Relaxed structures: Cmcm Ta3N5(110) on P63/mmc MoSe2(0001)

1 cell of Ta3N5(110) on 6 of MoSe2(0001), with [1-10] along [1-100]; the film is strained by +4.7% and −3.3% in the plane and −1.0% along its normal. The learned potential PET-MAD placed the film on the substrate, for up to three pairs of terminations. DFT then relaxed up to 6 Å on each side of the interface, with the rest of the substrate held and the rest of the film rigid, and the same atoms of each slab alone.

The strained slab of Cmcm Ta3N5(110) alone (70 N and 42 Ta atoms), relaxed in r2SCAN+rVV10:
112
Lattice="0 5.733 0 -9.9299 0 0 0 0 38.4" pbc="T T F"
N -8.388 1.287 7.346
N -4.873 1.287 7.347
N -1.667 0.618 7.667
Ta -6.63 0.444 7.913
Ta -9.718 5.641 8.118
Ta -3.543 5.64 8.119
N -7.905 4.561 8.249
N -5.359 4.562 8.256
N -2.965 3.617 8.527
N -0.369 3.617 8.526
Ta -8.513 2.843 8.809
Ta -4.75 2.843 8.813
Ta -1.666 2.211 9.073
N -6.631 1.667 9.379
N -9.804 1.011 9.639
N -3.457 1.011 9.638
N -8.394 3.014 10.89
N -4.869 3.014 10.895
N -1.664 2.335 11.141
Ta -6.63 1.94 11.377
Ta -9.719 1.272 11.631
Ta -3.54 1.27 11.631
N -7.92 0.432 11.938
N -5.343 0.432 11.936
N -2.959 5.207 12.209
N -0.376 5.209 12.202
Ta -8.504 4.383 12.476
Ta -4.764 4.389 12.481
Ta -1.665 3.71 12.704
N -6.634 3.287 12.891
N -9.832 2.609 13.136
N -3.418 2.596 13.136
N -8.391 4.491 14.499
N -4.876 4.491 14.505
N -1.667 3.808 14.746
Ta -6.639 3.383 14.931
Ta -9.729 2.71 15.161
Ta -3.538 2.705 15.157
N -5.334 1.86 15.435
N -7.923 1.876 15.467
N -2.963 0.932 15.79
N -0.375 0.925 15.762
Ta -8.504 0.086 16.064
Ta -4.764 0.092 16.069
Ta -1.665 5.146 16.292
N -6.634 4.723 16.479
N -9.832 4.045 16.724
N -3.418 4.031 16.724
N -8.391 0.194 18.087
N -4.876 0.194 18.093
N -1.667 5.244 18.334
Ta -6.639 4.819 18.519
Ta -9.729 4.146 18.749
Ta -3.538 4.141 18.745
N -5.334 3.296 19.023
N -7.923 3.312 19.055
N -0.375 2.36 19.35
N -2.963 2.368 19.378
Ta -8.504 1.522 19.651
Ta -4.764 1.527 19.657
Ta -1.665 0.848 19.88
N -6.634 0.425 20.067
N -9.832 5.48 20.312
N -3.418 5.467 20.312
N -8.391 1.629 21.675
N -4.876 1.629 21.681
N -1.667 0.946 21.922
Ta -6.639 0.521 22.107
Ta -9.729 5.581 22.337
Ta -3.538 5.577 22.333
N -7.923 4.747 22.643
N -5.334 4.731 22.611
N -0.375 3.796 22.938
N -2.963 3.803 22.966
Ta -8.504 2.957 23.239
Ta -4.764 2.963 23.245
Ta -1.665 2.284 23.468
N -6.634 1.861 23.655
N -9.832 1.183 23.9
N -3.418 1.169 23.9
N -8.391 3.065 25.263
N -4.876 3.065 25.269
N -1.667 2.381 25.51
Ta -6.639 1.957 25.695
Ta -9.729 1.284 25.925
Ta -3.538 1.279 25.921
N -7.923 0.45 26.231
N -5.334 0.434 26.199
N -0.376 5.231 26.44
N -2.955 5.231 26.458
Ta -8.51 4.389 26.783
Ta -4.751 4.386 26.784
Ta -1.67 3.716 27.024
N -6.64 3.298 27.266
N -3.419 2.645 27.512
N -9.838 2.656 27.512
N -8.396 4.673 28.769
N -4.878 4.671 28.767
N -1.673 4.001 29.036
Ta -6.636 3.45 29.338
Ta -9.733 2.838 29.613
Ta -3.535 2.83 29.624
N -5.334 2.033 29.84
N -7.937 2.057 29.902
N -0.414 1.127 30.172
Ta -8.513 0.033 30.293
Ta -4.77 0.03 30.293
N -2.942 1.138 30.265
Ta -1.675 5.238 30.495
N -6.637 5.103 30.77
N -3.434 4.371 31.043
N -9.844 4.39 31.051
